Relaxed structures from a DFT study of S on As's site at the Ga core of the 90° Shockley partial in GaAs (F-43m)

They can include metastable forms and reference structures, such as a clean host or a free molecule. Learned potentials proposed many of the starting structures, and made any amorphous part.

The defect in the dipole's cell (As287Ga288S, charge +1), relaxed in r2SCAN:
576
Lattice="19.6274 -19.6999 0.0151 21.968 19.6999 -0.0305 0 0 16.0337" pbc="T T T"
Ga 22.72 -15.994 0.008
As 15.679 -13.528 0.01
As 22.622 -13.539 0.007
Ga 18.001 -12.708 0.011
As 10.98 -10.247 0.021
As 17.969 -10.248 0.008
Ga 20.29 -9.434 0.006
As 20.325 -6.975 0.006
As 27.202 -6.995 0
Ga 22.643 -6.154 0.003
Ga 29.504 -6.204 0.019
Ga 8.592 -6.12 0.012
Ga 15.703 -6.14 0.004
As 8.498 -3.663 0.009
As 22.765 -3.693 0.001
As 29.561 -3.746 0.012
Ga 3.805 -2.866 0.011
Ga 18.194 -2.867 0.003
Ga 25.085 -2.865 -0.007
As 18.523 -0.422 0.009
Ga 1.098 0.417 0.018
Ga 7.888 0.407 0.043
As 35.444 2.828 0.003
As 21.142 2.871 -0.003
Ga 23.475 3.709 -0.006
Ga 37.756 3.714 -0.013
Ga 16.649 3.755 -0.002
As 30.602 6.108 0.03
As 16.712 6.187 0.005
As 23.583 6.163 -0.002
Ga 19.007 6.992 -0.003
Ga 25.913 6.977 0.002
Ga 32.939 6.961 0
As 12.133 9.409 -0.014
As 19.023 9.437 0.002
As 25.947 9.438 -0.002
Ga 14.429 10.203 0.025
Ga 21.32 10.265 -0.007
Ga 28.272 10.26 0.009
As 21.279 12.719 -0.01
As 28.244 12.725 -0.008
Ga 16.687 13.463 -0.01
Ga 23.581 13.543 -0.014
As 23.47 15.998 -0.023
Ga 18.847 16.799 -0.021
As 3.44 -0.416 0.071
Ga 30.587 3.621 0.085
As 14.403 12.642 0.068
Ga 31.871 -3.018 0.215
Ga 13.954 0.622 0.254
As 32.429 -0.627 0.724
Ga 11.683 0.668 1.198
As 34.722 -0.617 1.741
As 12.241 -3.529 1.851
As 28.79 -0.476 1.948
Ga 24.329 0.427 1.933
As 10.965 2.92 1.914
Ga 8.702 7.003 1.945
As 16.98 -16.814 2.01
Ga 19.285 -15.983 2.014
As 19.169 -13.531 2.012
As 26.046 -13.514 1.991
Ga 14.471 -12.741 2.016
Ga 21.475 -12.714 2.009
As 14.466 -10.257 2.01
As 21.44 -10.259 2.007
As 28.307 -10.265 1.989
Ga 30.614 -9.512 2.001
Ga 9.818 -9.388 2.03
Ga 16.803 -9.433 2.015
Ga 23.742 -9.435 2.007
As 30.605 -7.084 2.008
As 16.842 -6.964 2.019
As 23.77 -6.983 2.005
As 9.827 -6.89 2.014
Ga 19.181 -6.154 2.012
Ga 26.075 -6.178 2.001
Ga 12.171 -6.036 1.957
As 5.019 -3.672 2.025
As 19.309 -3.693 2.017
As 26.167 -3.72 1.998
Ga 35.104 -3.036 2.007
Ga 21.647 -2.858 2.002
Ga 28.47 -2.934 2.013
Ga 7.335 -2.794 2.046
Ga 14.695 -2.822 1.985
As 21.972 -0.41 1.986
Ga 17.501 0.42 2.046
Ga 39.269 0.433 1.97
As 4.237 2.874 1.999
As 17.718 2.872 2.005
As 24.639 2.874 1.987
Ga 34.155 3.576 2.008
Ga 6.494 3.746 1.964
Ga 20.025 3.701 2.005
Ga 27.011 3.672 1.997
Ga 13.204 3.828 1.961
As 27.09 6.142 2
As 34.101 6.077 1.994
As 13.268 6.241 2
As 20.129 6.155 2.003
Ga 29.437 6.946 2.041
Ga 15.576 6.984 2.009
Ga 22.438 6.989 2.003
As 15.58 9.418 2.025
As 22.472 9.446 2.001
As 29.464 9.436 2.014
Ga 17.87 10.24 2.007
Ga 24.787 10.272 2
As 17.83 12.687 2.006
As 24.759 12.732 1.995
Ga 20.115 13.523 1.996
Ga 27.076 13.568 1.999
As 20.002 15.977 1.983
Ga 22.282 16.817 1.979
As 21.955 19.273 1.983
Ga 32.889 -6.305 2.115
As 15.197 -0.409 2.074
Ga 4.626 0.427 2.06
As 31.708 2.773 2.138
As 32.853 -3.873 2.239
As 7.011 -0.346 2.176
Ga 31.034 0.397 2.454
S 11.803 -0.375 3.665
Ga 11.18 -2.785 3.922
As 38.073 -0.429 3.913
Ga 27.646 0.405 3.902
Ga 35.69 0.416 3.879
Ga 9.856 3.803 3.948
As 9.849 6.229 3.943
As 20.438 -16.823 4.017
Ga 22.728 -15.992 4.02
As 15.675 -13.539 4.015
As 22.617 -13.543 4.014
Ga 17.999 -12.717 4.014
Ga 24.908 -12.724 4.008
As 10.981 -10.259 4.026
As 17.972 -10.258 4.013
As 24.865 -10.278 4.008
Ga 27.16 -9.483 3.998
Ga 13.303 -9.387 4.005
Ga 20.291 -9.441 4.011
As 20.329 -6.984 4.011
As 27.159 -7.049 4.005
As 13.325 -6.892 3.984
Ga 29.467 -6.337 4.011
Ga 22.643 -6.156 4.007
Ga 15.686 -6.114 4.022
Ga 8.677 -6.001 4.026
As 29.459 -3.921 4.001
As 36.235 -3.769 4.031
As 22.762 -3.7 4.003
As 15.786 -3.646 4.034
As 8.69 -3.474 4.027
Ga 3.781 -2.877 4.018
Ga 18.17 -2.851 4.019
Ga 25.076 -2.877 3.998
As 3.44 -0.423 4.017
As 25.347 -0.423 3.973
Ga 1.121 0.423 3.994
Ga 20.877 0.424 4.023
As 28.15 2.829 4.024
As 14.274 2.892 3.956
As 21.157 2.874 4.004
As 35.415 2.859 3.996
As 7.584 2.98 3.993
Ga 16.588 3.686 4.002
Ga 23.491 3.706 3.996
Ga 37.753 3.702 3.977
As 16.679 6.139 4.012
As 23.598 6.167 4
Ga 32.941 6.946 4.008
Ga 12.137 7.018 4.004
Ga 18.982 6.961 4.006
Ga 25.929 6.991 4.001
As 12.129 9.442 4.01
As 19.01 9.413 4.007
As 25.972 9.462 4
Ga 14.438 10.193 4.038
Ga 21.308 10.25 4.005
Ga 28.304 10.305 4.009
As 21.27 12.706 4
As 28.308 12.794 3.998
Ga 16.687 13.481 4.019
Ga 23.571 13.532 3.996
As 23.454 15.986 3.986
Ga 18.849 16.818 3.98
As 18.524 -0.407 4.08
Ga 14.072 0.434 4.05
Ga 30.57 3.613 4.132
As 30.597 6.1 4.073
As 14.421 12.621 4.079
Ga 31.668 -3.045 4.243
Ga 8.075 0.584 4.234
As 31.152 -0.64 4.771
Ga 10.31 0.562 5.303
As 28.85 -0.624 5.762
As 34.775 -0.48 5.926
Ga 39.247 0.421 5.927
As 10.962 2.889 5.897
As 16.958 -16.822 6.015
Ga 19.271 -15.995 6.019
As 19.16 -13.54 6.022
As 26.046 -13.51 6.022
Ga 14.508 -12.699 6.019
Ga 21.468 -12.723 6.02
As 21.431 -10.267 6.018
As 28.309 -10.264 6.002
As 14.484 -10.229 6.006
Ga 30.609 -9.486 6.03
Ga 9.817 -9.393 6.029
Ga 16.817 -9.424 6.016
Ga 23.733 -9.446 6.01
As 30.603 -7.056 6.039
As 16.856 -6.964 6.012
As 23.756 -6.996 6.014
As 9.826 -6.897 6.029
Ga 19.191 -6.153 6.014
Ga 26.06 -6.207 6.011
Ga 12.169 -6.049 6
As 26.127 -3.76 6.011
As 5 -3.696 6.013
As 19.32 -3.698 6.011
As 12.231 -3.543 6.018
Ga 28.425 -3.029 5.986
Ga 21.656 -2.865 6.01
Ga 35.077 -2.945 6.018
Ga 7.302 -2.802 6.022
As 21.988 -0.418 6.018
Ga 4.481 0.42 6.044
Ga 24.307 0.439 5.998
As 4.232 2.879 6.01
As 17.695 2.868 6.013
As 24.622 2.883 6.009
Ga 6.497 3.75 6.019
Ga 13.239 3.724 5.984
Ga 20.017 3.69 6.004
Ga 26.978 3.7 6.001
Ga 34.234 3.692 6.038
As 20.124 6.148 6.009
As 13.257 6.166 5.993
As 27.078 6.162 6.013
As 34.154 6.155 6.011
Ga 8.708 6.998 5.965
Ga 15.557 6.96 6.02
Ga 22.436 6.978 6.004
Ga 29.422 6.974 6.048
As 15.574 9.4 6.039
As 22.47 9.436 6.006
As 29.457 9.453 6.022
Ga 17.869 10.221 6.012
Ga 24.785 10.259 6.004
As 17.838 12.666 6.01
As 24.752 12.719 5.998
Ga 20.115 13.529 6.002
Ga 27.067 13.549 5.998
As 20.004 15.987 5.988
Ga 22.286 16.826 5.988
As 21.973 19.286 5.964
Ga 32.898 -6.293 6.092
Ga 14.65 -2.784 6.056
As 6.773 -0.389 6.074
Ga 17.317 0.427 6.065
As 32.866 -3.859 6.173
As 14.902 -0.331 6.199
As 31.908 2.825 6.152
Ga 32.549 0.442 6.46
As 10.217 -0.397 7.631
Ga 10.808 -2.782 7.933
As 25.506 -0.422 7.939
Ga 27.899 0.418 7.897
Ga 35.928 0.392 7.882
Ga 9.877 3.752 7.921
As 20.431 -16.824 8.025
Ga 22.721 -15.995 8.026
As 15.679 -13.528 8.027
As 22.623 -13.539 8.023
Ga 18.001 -12.708 8.028
Ga 24.906 -12.684 8.015
As 10.98 -10.248 8.038
As 17.969 -10.248 8.025
As 24.879 -10.24 8.016
Ga 13.312 -9.409 8.012
Ga 20.29 -9.434 8.023
Ga 27.183 -9.442 8.006
As 20.325 -6.975 8.024
As 27.201 -6.994 8.017
As 13.351 -6.931 7.987
Ga 22.643 -6.154 8.02
Ga 29.504 -6.204 8.036
Ga 8.592 -6.119 8.036
Ga 15.703 -6.138 8.016
As 36.226 -3.795 8.004
As 8.5 -3.662 8.035
As 15.832 -3.681 8.014
As 22.765 -3.693 8.019
As 29.561 -3.746 8.029
Ga 3.809 -2.863 8.03
Ga 18.193 -2.866 8.017
Ga 25.085 -2.865 8.011
As 18.523 -0.421 8.012
As 38.224 -0.436 7.964
Ga 1.11 0.418 8.032
Ga 20.849 0.424 7.997
As 35.444 2.828 8.02
As 7.63 2.878 7.998
As 21.142 2.872 8.013
As 28.186 2.857 7.983
As 14.366 3.002 8.013
Ga 23.474 3.709 8.01
Ga 37.756 3.714 8.004
Ga 16.648 3.757 8.021
As 30.602 6.108 8.047
As 9.846 6.189 7.955
As 16.713 6.189 8.024
As 23.583 6.164 8.014
Ga 12.137 6.98 7.995
Ga 19.008 6.994 8.015
Ga 25.912 6.977 8.018
Ga 32.938 6.961 8.016
As 12.133 9.409 8.004
As 19.025 9.439 8.019
As 25.947 9.438 8.015
Ga 14.429 10.204 8.043
Ga 21.322 10.266 8.01
Ga 28.272 10.261 8.027
As 21.281 12.721 8.006
As 28.245 12.726 8.011
Ga 16.687 13.463 8.007
Ga 23.583 13.545 8.004
As 23.473 16.001 7.993
Ga 18.847 16.799 7.996
As 3.458 -0.412 8.084
Ga 7.921 0.405 8.062
Ga 30.587 3.621 8.102
As 14.403 12.642 8.085
Ga 31.871 -3.018 8.232
Ga 13.886 0.626 8.302
As 32.428 -0.627 8.741
Ga 11.646 0.612 9.327
As 34.722 -0.616 9.758
As 12.241 -3.57 9.875
Ga 24.325 0.427 9.948
As 10.971 2.929 9.914
As 16.981 -16.813 10.027
Ga 19.286 -15.983 10.031
As 19.17 -13.531 10.029
As 26.047 -13.508 10.004
Ga 14.47 -12.739 10.032
Ga 21.476 -12.714 10.026
As 14.464 -10.254 10.024
As 21.439 -10.259 10.024
As 28.308 -10.267 10.003
Ga 30.615 -9.511 10.018
Ga 9.815 -9.389 10.046
Ga 16.801 -9.431 10.031
Ga 23.742 -9.435 10.023
As 30.605 -7.084 10.025
As 16.839 -6.962 10.035
As 23.769 -6.983 10.023
As 9.827 -6.897 10.033
Ga 19.178 -6.151 10.028
Ga 26.074 -6.178 10.019
Ga 12.175 -6.052 9.963
As 5.023 -3.669 10.042
As 19.305 -3.69 10.033
As 26.166 -3.72 10.016
Ga 35.104 -3.036 10.024
Ga 21.644 -2.858 10.019
Ga 28.469 -2.934 10.03
Ga 14.684 -2.808 9.998
As 28.789 -0.476 9.966
As 21.968 -0.409 9.998
Ga 17.504 0.415 10.05
Ga 39.272 0.434 9.985
As 4.238 2.872 10.014
As 17.721 2.871 10.022
As 24.636 2.873 10.004
Ga 34.155 3.576 10.024
Ga 20.024 3.702 10.021
Ga 27.009 3.671 10.014
Ga 6.491 3.754 9.978
Ga 13.212 3.824 9.987
As 27.088 6.14 10.017
As 34.101 6.078 10.011
As 13.272 6.239 10.019
As 20.13 6.155 10.02
Ga 8.706 7.001 9.957
Ga 15.576 6.987 10.028
Ga 22.438 6.989 10.019
As 15.582 9.42 10.042
As 22.472 9.446 10.017
As 29.462 9.432 10.031
Ga 17.872 10.241 10.024
Ga 24.787 10.272 10.018
As 17.831 12.688 10.023
As 24.76 12.733 10.011
Ga 20.116 13.525 10.012
Ga 27.077 13.57 10.018
As 20.004 15.978 9.999
Ga 22.283 16.818 9.995
As 21.961 19.275 9.996
Ga 32.89 -6.304 10.132
Ga 7.342 -2.792 10.08
As 15.215 -0.4 10.078
Ga 4.652 0.426 10.075
Ga 29.436 6.945 10.057
As 7.042 -0.338 10.206
As 31.708 2.773 10.154
As 32.853 -3.873 10.256
Ga 31.032 0.397 10.471
As 11.754 -0.364 11.652
Ga 11.182 -2.751 11.931
As 38.075 -0.428 11.928
Ga 27.643 0.405 11.92
Ga 35.691 0.417 11.895
Ga 9.855 3.803 11.941
As 20.439 -16.823 12.033
Ga 22.73 -15.994 12.035
As 15.674 -13.536 12.032
As 22.619 -13.544 12.03
Ga 17.999 -12.715 12.031
Ga 24.909 -12.722 12.023
As 10.981 -10.26 12.043
As 17.97 -10.256 12.03
As 24.866 -10.277 12.024
Ga 27.163 -9.487 12.014
Ga 13.303 -9.386 12.023
Ga 20.29 -9.44 12.028
As 27.159 -7.052 12.022
As 20.326 -6.982 12.028
As 13.323 -6.896 12.002
Ga 29.467 -6.337 12.028
Ga 22.641 -6.155 12.024
Ga 15.68 -6.11 12.038
Ga 8.669 -6.004 12.043
As 29.459 -3.921 12.018
As 36.236 -3.768 12.048
As 22.759 -3.699 12.02
As 15.779 -3.643 12.047
As 8.696 -3.495 12.045
Ga 3.781 -2.877 12.033
Ga 25.074 -2.877 12.015
Ga 18.163 -2.849 12.035
As 3.445 -0.421 12.026
As 25.342 -0.423 11.99
Ga 1.126 0.423 12.007
Ga 20.876 0.423 12.039
As 28.148 2.828 12.041
As 14.288 2.871 11.971
As 21.157 2.873 12.021
As 35.415 2.86 12.012
As 7.574 2.996 12.006
Ga 16.584 3.687 12.018
Ga 23.489 3.705 12.013
Ga 37.753 3.704 11.994
As 16.683 6.14 12.028
As 9.848 6.231 11.958
As 23.597 6.165 12.017
Ga 32.94 6.946 12.025
Ga 12.137 7.017 12.02
Ga 18.983 6.963 12.022
Ga 25.927 6.989 12.018
As 12.129 9.443 12.026
As 19.012 9.414 12.023
As 25.969 9.458 12.017
Ga 21.309 10.251 12.021
Ga 28.299 10.301 12.026
As 21.271 12.707 12.016
As 28.304 12.785 12.015
Ga 16.688 13.481 12.035
Ga 23.571 13.533 12.012
As 23.453 15.987 12.002
Ga 18.85 16.819 11.996
As 18.527 -0.406 12.091
Ga 14.051 0.401 12.058
Ga 30.569 3.612 12.149
As 30.596 6.099 12.089
Ga 14.439 10.194 12.055
As 14.422 12.622 12.095
Ga 31.668 -3.045 12.26
Ga 8.063 0.609 12.301
As 31.151 -0.64 12.788
Ga 10.304 0.604 13.338
As 28.848 -0.624 13.778
As 34.776 -0.48 13.942
Ga 39.247 0.422 13.942
As 10.943 2.921 13.922
As 16.958 -16.822 14.032
Ga 19.271 -15.995 14.036
As 19.16 -13.539 14.038
As 26.044 -13.505 14.041
Ga 14.507 -12.695 14.038
Ga 21.469 -12.723 14.036
As 21.431 -10.267 14.034
As 28.31 -10.268 14.02
As 14.481 -10.225 14.027
Ga 30.609 -9.485 14.046
Ga 9.816 -9.394 14.046
Ga 16.816 -9.421 14.033
Ga 23.734 -9.447 14.028
As 16.853 -6.961 14.029
As 23.755 -6.997 14.03
As 9.826 -6.902 14.043
Ga 19.188 -6.151 14.032
Ga 26.061 -6.208 14.027
Ga 12.17 -6.052 14.025
As 26.127 -3.761 14.027
As 4.995 -3.701 14.029
As 19.316 -3.695 14.027
As 12.226 -3.564 14.022
Ga 28.425 -3.029 14.003
Ga 21.653 -2.864 14.027
Ga 35.078 -2.944 14.034
Ga 7.298 -2.815 14.023
As 21.983 -0.416 14.039
Ga 24.304 0.438 14.017
As 4.231 2.877 14.028
As 17.698 2.867 14.027
As 24.62 2.883 14.026
Ga 13.231 3.716 13.979
Ga 20.017 3.69 14.021
Ga 26.977 3.699 14.019
Ga 6.492 3.758 14.031
As 20.124 6.148 14.025
As 13.259 6.163 14.007
As 27.077 6.16 14.03
As 34.154 6.156 14.028
Ga 8.71 6.994 13.982
Ga 15.556 6.96 14.033
Ga 22.436 6.977 14.021
As 22.469 9.435 14.023
As 29.456 9.45 14.038
Ga 17.869 10.221 14.028
Ga 24.783 10.257 14.021
As 17.838 12.666 14.027
As 24.749 12.716 14.015
Ga 20.115 13.529 14.018
Ga 27.063 13.545 14.012
As 20.004 15.987 14.005
Ga 22.285 16.827 14.005
As 21.973 19.286 13.977
As 30.603 -7.056 14.055
Ga 32.898 -6.292 14.109
Ga 14.639 -2.787 14.072
As 6.743 -0.405 14.1
Ga 4.463 0.416 14.066
Ga 17.335 0.424 14.085
Ga 34.234 3.693 14.054
Ga 29.42 6.973 14.065
As 15.575 9.4 14.055
As 32.866 -3.858 14.189
As 14.942 -0.339 14.201
As 31.908 2.825 14.168
Ga 32.549 0.443 14.476
As 10.178 -0.394 15.659
Ga 10.803 -2.776 15.918
Ga 27.899 0.418 15.914
Ga 35.929 0.392 15.898
Ga 9.87 3.758 15.942
As 20.43 -16.824 16.043
Ga 24.905 -12.684 16.035
As 24.879 -10.241 16.034
Ga 13.31 -9.405 16.038
Ga 27.183 -9.443 16.023
As 13.348 -6.924 16.016
As 36.226 -3.795 16.021
As 15.832 -3.682 16.029
As 25.506 -0.423 15.956
As 38.225 -0.436 15.98
Ga 20.85 0.424 16.023
As 7.625 2.88 16.012
As 28.186 2.858 16
As 14.361 3.009 16.022
As 9.844 6.193 15.982
Ga 12.137 6.98 16.006
